Relaxed surfaces of Gd2O3 (R-3m)

Miller indices refer to the conventional cell with roughly a = 3.7 Å, c = 70.9 Å. A slab's termination, or an adsorbate's site, needn't be the most stable one. Unless it was free, the lattice is the bulk crystal's, which may come from another functional.

A (11-26) slab (48 Gd and 72 O atoms), relaxed in r2SCAN with the first 48 atoms held:
120
Lattice="6.3843 0 0 2.1281 24.4988 0 0 0 26.9293" pbc="T T F"
O 3.192 3.126 11.334
Gd 5.32 3.771 11.432
Gd 2.128 15.861 11.408
O 4.256 17.321 11.63
O 1.064 5.236 11.655
Gd 3.192 6.697 11.877
Gd 6.384 18.787 11.853
O 5.32 7.336 11.975
O 2.128 19.432 11.951
O 3.192 9.038 12.234
O 6.384 21.29 12.234
Gd 5.32 9.676 12.331
Gd 4.256 21.911 12.329
O 1.064 11.14 12.554
O 2.128 23.39 12.554
Gd 4.256 0.37 12.779
Gd 3.192 12.604 12.776
O 2.128 0.99 12.873
O 5.32 13.243 12.874
O 3.192 14.945 13.133
O 6.384 2.849 13.156
Gd 5.32 15.583 13.23
Gd 2.128 3.494 13.254
O 4.256 4.959 13.477
O 7.448 17.044 13.452
Gd 6.384 6.42 13.7
Gd 3.192 18.509 13.675
O 2.128 7.058 13.797
O 5.32 19.154 13.773
O 6.384 8.76 14.056
O 3.192 21.013 14.056
Gd 2.128 9.399 14.153
Gd 7.448 21.634 14.151
O 4.256 10.863 14.376
O 5.32 23.112 14.376
Gd 1.064 0.092 14.601
Gd 6.384 12.327 14.599
O 5.32 0.713 14.695
O 2.128 12.965 14.696
O 3.192 2.571 14.978
O 6.384 14.667 14.955
Gd 5.32 3.217 15.076
Gd 2.128 15.306 15.052
O 1.064 4.682 15.299
O 4.256 16.767 15.274
Gd 3.192 6.143 15.522
Gd 6.384 18.232 15.497
O 2.128 18.877 15.595
O 4.481 3.023 7.867
O 5.544 6.793 8.011
Gd 5.992 4.569 8.071
O 1.825 5.364 8.105
Gd 3.398 7.075 8.28
O 3.646 9.37 8.504
O 6.532 23.216 8.615
Gd 4.882 0.981 8.862
Gd 5.423 10.62 8.878
O 5.109 12.854 8.873
O 2.69 1.111 9.143
Gd 3.048 13.328 9.104
Gd 4.442 23.248 9.109
Gd 2.714 3.611 9.199
O 1.294 11.671 9.258
O 3.415 15.491 9.406
O 0.456 3.154 9.596
O 2.475 24.169 9.552
Gd 5.331 16.617 9.746
O 5.085 18.853 9.753
O 4.47 5.317 9.864
Gd 2.976 19.112 10.049
Gd 6.505 6.956 10.113
O 2.261 7.566 10.07
O 7.554 17.57 10.192
O 3.211 21.439 10.171
O 6.421 9.232 10.268
Gd 2.284 9.904 10.324
Gd 7.59 22.561 10.554
O 4.319 11.258 10.836
Gd 1.178 1.211 10.911
Gd 6.393 12.899 10.903
O 5.262 1.393 11.019
O 2.159 13.592 11.054
O 6.289 15.189 11.144
O 5.298 23.523 11.115
O 5.416 6.814 15.786
O 2.15 22.979 15.814
O 3.162 8.411 15.876
O 6.443 20.61 15.91
Gd 5.311 9.104 16.027
Gd 4.142 20.793 16.018
O 1.001 10.745 16.094
Gd 6.243 23.941 16.375
Gd 3.036 12.1 16.606
O 4.151 4.433 16.738
O 5.284 12.771 16.662
O 2.109 0.564 16.759
Gd 5.199 15.047 16.816
Gd 2.344 2.891 16.88
O 3.059 14.437 16.859
O 7.234 16.686 17.065
O 6.619 3.151 17.177
Gd 6.374 5.386 17.184
O 4.864 18.849 17.334
O 4.973 22.333 17.378
O 1.906 6.513 17.523
O 4.026 10.332 17.671
Gd 2.606 18.392 17.731
Gd 2.273 8.676 17.825
O 2.63 20.893 17.787
Gd 3.006 23.254 17.82
O 6.595 9.149 18.057
Gd 6.281 11.383 18.052
Gd 6.822 21.022 18.068
O 7.301 23.286 18.314
O 1.675 12.633 18.425
Gd 1.922 14.928 18.649
O 3.496 16.64 18.824
O 6.161 15.21 18.919
Gd 5.712 17.434 18.858
O 7.224 18.98 19.063

A (1 1 -2 12) slab (48 Gd and 72 O atoms), relaxed in r2SCAN with the first 48 atoms held:
120
Lattice="6.3843 0 0 2.1281 25.317 0 0 0 25.4807" pbc="T T F"
O 2.128 5.757 10.738
O 5.32 12.01 10.715
O 2.128 18.267 10.693
O 7.448 24.666 10.714
O 6.384 7.404 11.24
O 3.192 13.657 11.216
O 6.384 20.065 11.24
O 3.192 1.147 11.261
Gd 2.128 8.022 11.428
Gd 5.32 14.275 11.404
Gd 4.256 20.666 11.423
Gd 5.32 1.771 11.451
O 7.448 15.688 11.835
O 1.064 3.189 11.883
O 4.256 9.439 11.859
O 2.128 22.097 11.859
Gd 3.192 4.603 12.313
Gd 6.384 10.855 12.29
Gd 3.192 17.106 12.266
Gd 6.384 23.528 12.294
O 5.32 5.22 12.501
O 2.128 11.473 12.478
O 5.32 17.73 12.456
O 4.256 24.129 12.477
O 6.384 0.61 13.025
O 3.192 6.867 13.003
O 6.384 13.12 12.979
O 3.192 19.529 13.003
Gd 2.128 1.234 13.215
Gd 5.32 7.485 13.191
Gd 2.128 13.738 13.167
Gd 7.448 20.129 13.186
O 4.256 2.652 13.646
O 1.064 8.902 13.622
O 4.256 15.152 13.598
O 5.32 21.56 13.622
Gd 6.384 16.57 14.029
Gd 6.384 4.066 14.076
Gd 3.192 10.319 14.053
Gd 3.192 22.991 14.057
O 5.32 10.937 14.241
O 2.128 17.194 14.219
O 7.448 23.592 14.24
O 2.128 4.684 14.264
O 3.192 12.584 14.742
O 3.192 0.073 14.788
O 6.384 6.331 14.766
O 6.384 18.992 14.767
O 6.577 9.432 7.718
O 3.325 15.616 7.724
O 4.414 1.519 7.791
O 6.506 22.47 7.959
Gd 2.246 9.655 8.195
Gd 5.393 15.874 8.168
Gd 5.896 2.964 8.275
O 1.651 3.841 8.437
Gd 4.401 22.344 8.402
Gd 6.982 24.642 8.525
O 5.124 18.08 8.626
O 1.99 12.06 8.725
O 5.34 6.02 8.825
O 4.299 10.332 8.845
Gd 6.175 11.734 8.75
Gd 2.974 17.975 8.757
O 4.796 24.835 8.819
Gd 3.184 5.537 8.854
O 7.475 16.575 8.856
O 2.478 23.259 8.929
O 3.065 7.772 9.078
O 6.244 14.008 9.065
Gd 2.636 1.869 9.218
O 3.204 20.505 9.21
Gd 5.402 8.415 9.335
Gd 2.136 14.663 9.325
O 0.367 1.392 9.481
Gd 7.618 21.513 9.748
O 4.509 3.575 9.971
O 1.202 9.865 10.263
O 4.355 16.098 10.281
O 5.196 22.471 10.449
Gd 6.377 17.738 10.54
Gd 6.419 5.16 10.628
Gd 3.2 11.429 10.584
Gd 3.322 24.503 10.571
Gd 5.328 0.603 14.941
Gd 2.12 6.912 14.896
Gd 5.286 13.18 14.853
Gd 4.126 19.154 14.91
O 2.252 21.186 15.032
O 0.965 2.242 15.2
O 4.118 8.475 15.218
O 7.195 14.765 15.51
Gd 6.215 22.144 15.732
O 4.954 16.948 16
Gd 6.303 9.925 16.146
Gd 3.185 3.677 16.156
Gd 2.684 16.471 16.263
O 4.245 23.152 16.27
O 5.461 4.332 16.416
O 2.256 10.569 16.403
O 4.229 1.765 16.624
O 1.021 8.008 16.636
Gd 2.136 12.804 16.626
O 4.971 20.398 16.552
Gd 2.347 0.365 16.724
Gd 5.529 6.607 16.731
O 6.364 12.32 16.656
O 2.653 18.823 16.661
O 3.33 6.28 16.756
O 0.196 0.261 16.855
O 3.669 14.5 17.044
Gd 6.851 19.016 16.956
Gd 3.047 21.314 17.079
Gd 5.809 15.376 17.205
Gd 6.311 2.467 17.312
Gd 3.074 8.685 17.286
O 7.326 21.187 17.521
O 7.291 16.821 17.69
O 1.995 2.724 17.757
O 5.128 8.909 17.763

A (1 0 -1 10) slab (32 Gd and 48 O atoms), relaxed in r2SCAN with the first 32 atoms held:
80
Lattice="3.686 0 0 0 26.4542 0 0 0 26.841" pbc="T T F"
O 0 14.179 11.439
O 0 24.882 11.386
Gd 0 19.147 11.581
O 1.843 5.331 11.839
Gd 1.843 15.96 11.819
O 0 7.704 11.959
O 1.843 20.931 11.959
O 1.843 10.076 12.079
Gd 1.843 25.901 12.1
Gd 0 22.715 12.338
O 0 1.228 12.48
O 0 16.98 12.533
Gd 1.843 3.013 12.858
O 1.843 23.734 13.052
Gd 0 9.929 13.306
O 1.843 12.653 13.271
Gd 1.843 6.762 13.535
O 0 4.038 13.57
O 0 19.412 13.789
Gd 0 13.678 13.983
O 1.843 26.166 14.308
O 1.843 15.463 14.361
Gd 1.843 20.431 14.503
Gd 0 17.244 14.741
O 0 6.615 14.762
O 1.843 8.988 14.882
O 0 22.215 14.882
Gd 0 0.731 15.022
O 0 11.36 15.002
Gd 1.843 23.999 15.26
O 1.843 2.512 15.402
O 1.843 18.263 15.455
O 1.843 12.677 7.763
Gd 0 11.395 7.943
O 0 2.041 7.991
O 0 16.677 7.954
Gd 1.843 3.49 8.245
O 1.843 23.321 8.399
O 0 4.643 8.63
Gd 1.843 17.73 8.639
Gd 0 14.592 8.861
O 0 9.554 8.99
O 0 19.64 9.104
Gd 0 24.403 9.159
Gd 1.843 21.357 9.392
O 1.843 6.827 9.587
O 1.843 15.461 9.595
O 1.843 26.117 9.688
Gd 0 1.261 9.92
O 0 12.206 9.887
Gd 1.843 8.761 10.176
O 0 22.355 10.17
O 1.843 2.589 10.415
Gd 0 5.801 10.498
O 1.843 18.042 10.802
Gd 1.843 12.434 11.156
Gd 0 4.257 15.685
O 0 25.104 16.039
Gd 1.843 10.89 16.343
O 0 14.103 16.426
Gd 0 7.93 16.665
O 1.843 20.791 16.671
Gd 1.843 15.43 16.921
O 1.843 4.485 16.955
O 0 1.231 17.246
O 0 17.028 17.153
O 0 9.864 17.254
Gd 0 21.788 17.449
Gd 1.843 18.743 17.682
O 1.843 23.506 17.737
O 1.843 7.137 17.851
Gd 1.843 2.099 17.98
O 1.843 12.048 18.211
Gd 0 25.415 18.202
O 0 19.824 18.442
Gd 0 13.201 18.596
O 1.843 14.65 18.85
O 1.843 0.014 18.887
Gd 1.843 5.296 18.898
O 0 4.015 19.078

A (10-11) slab (64 Gd and 96 O atoms), relaxed in r2SCAN with the first 62 atoms held:
160
Lattice="7.3719 0 0 1.843 24.2433 0 0 0 28.1362" pbc="T T F"
O 1.843 16.083 11.773
O 5.529 16.083 11.773
Gd 1.843 13.718 11.877
Gd 5.529 13.718 11.877
O 1.843 10.114 12.035
O 5.529 10.114 12.035
Gd 1.843 7.749 12.139
Gd 5.529 7.749 12.139
O 1.843 4.14 12.298
O 5.529 4.14 12.298
O 1.843 0.14 12.474
O 5.529 0.14 12.474
O 3.686 20.384 12.649
O 7.372 20.384 12.649
Gd 3.686 16.775 12.808
Gd 7.372 16.775 12.808
O 3.686 14.41 12.912
O 7.372 14.41 12.912
Gd 3.686 10.805 13.07
Gd 7.372 10.805 13.07
O 3.686 8.44 13.174
O 7.372 8.44 13.174
Gd 3.686 4.838 13.332
Gd 7.372 4.838 13.332
O 3.686 2.309 13.443
O 7.372 2.309 13.443
Gd 1.843 22.936 13.602
Gd 5.529 22.936 13.602
O 1.843 18.298 13.806
O 5.529 18.298 13.806
O 1.843 12.332 14.068
O 5.529 12.332 14.068
O 1.843 6.366 14.33
O 5.529 6.366 14.33
Gd 1.843 1.728 14.534
Gd 5.529 1.728 14.534
O 3.686 22.355 14.693
O 7.372 22.355 14.693
Gd 3.686 19.825 14.804
Gd 7.372 19.825 14.804
O 3.686 16.223 14.962
O 7.372 16.223 14.962
Gd 3.686 13.858 15.066
Gd 7.372 13.858 15.066
O 3.686 10.254 15.224
O 7.372 10.254 15.224
Gd 3.686 7.889 15.328
Gd 7.372 7.889 15.328
O 3.686 4.28 15.487
O 7.372 4.28 15.487
O 3.686 0.28 15.663
O 7.372 0.28 15.663
O 1.843 20.524 15.838
O 5.529 20.524 15.838
Gd 1.843 16.915 15.997
Gd 5.529 16.915 15.997
O 1.843 14.55 16.101
O 5.529 14.55 16.101
Gd 1.843 10.946 16.259
Gd 5.529 10.946 16.259
O 1.843 8.581 16.363
O 5.529 8.581 16.363
O 1.822 1.341 7.088
O 5.509 1.335 7.091
Gd 3.665 1.594 8.01
Gd 7.352 1.594 8.011
O 1.898 18.233 8.046
O 5.593 18.325 7.984
O 5.532 12.247 8.105
O 1.836 6.12 8.481
O 5.522 6.11 8.467
O 3.727 15.735 8.522
O 7.359 15.721 8.508
Gd 3.693 19.202 8.481
Gd 7.403 19.22 8.484
O 3.619 9.797 8.73
O 7.434 9.797 8.73
Gd 3.855 13.489 8.772
Gd 7.219 13.48 8.769
Gd 3.685 7.529 8.917
Gd 7.364 7.529 8.917
Gd 1.846 16.359 9.427
Gd 5.545 16.522 9.496
O 1.851 13.984 9.621
O 2.957 20.942 9.563
O 6.679 20.952 9.582
Gd 5.527 10.549 9.691
O 3.655 0.102 9.751
O 7.347 0.101 9.754
O 3.666 3.107 9.815
O 7.352 3.107 9.815
Gd 1.841 10.456 9.834
O 5.542 14.299 9.811
O 5.525 8.255 10.036
Gd 1.83 4.746 10.11
Gd 5.516 4.748 10.108
O 1.839 8.248 10.068
Gd 3.57 22.838 10.388
Gd 7.259 22.848 10.394
O 3.801 18.308 10.532
O 7.395 18.29 10.528
O 3.735 12.226 10.842
O 7.337 12.222 10.843
O 3.679 6.084 11.046
O 7.368 6.084 11.046
Gd 3.625 1.581 11.433
Gd 7.314 1.583 11.434
Gd 1.914 19.83 11.523
Gd 5.602 19.826 11.517
O 1.746 22.219 11.579
O 5.426 22.225 11.576
O 1.946 2.439 16.56
O 5.626 2.445 16.558
Gd 1.77 4.837 16.619
Gd 5.458 4.834 16.613
Gd 3.747 23.083 16.703
Gd 7.43 23.081 16.703
O 3.693 18.58 17.09
O 7.376 18.58 17.09
O 3.637 12.438 17.295
O 7.407 12.441 17.294
O 3.57 6.355 17.604
O 7.349 6.374 17.608
Gd 3.802 1.826 17.748
Gd 7.484 1.816 17.742
Gd 1.856 19.916 18.028
Gd 5.541 19.918 18.026
O 1.847 16.408 18.1
O 5.533 16.416 18.069
O 1.83 10.365 18.325
Gd 5.531 14.207 18.303
O 3.706 21.557 18.321
O 7.392 21.557 18.322
O 1.874 0.319 18.386
O 5.554 0.319 18.383
Gd 1.845 14.114 18.446
O 5.521 10.68 18.515
O 0.693 3.712 18.555
O 4.414 3.721 18.573
Gd 1.827 8.141 18.64
Gd 5.526 8.305 18.709
Gd 3.687 17.134 19.219
Gd 7.38 17.134 19.219
Gd 3.517 11.175 19.364
Gd 7.525 11.184 19.367
O 3.753 14.867 19.406
O 7.309 14.867 19.407
O 3.645 8.929 19.614
O 7.385 8.942 19.628
Gd 7.341 5.443 19.652
Gd 3.679 5.461 19.656
O 5.536 18.543 19.656
O 1.85 18.554 19.669
O 1.84 12.416 20.031
O 5.474 6.431 20.09
Gd 3.707 23.069 20.126
Gd 7.392 23.07 20.126
O 1.779 6.339 20.152
O 1.863 23.329 21.045
O 5.55 23.323 21.048
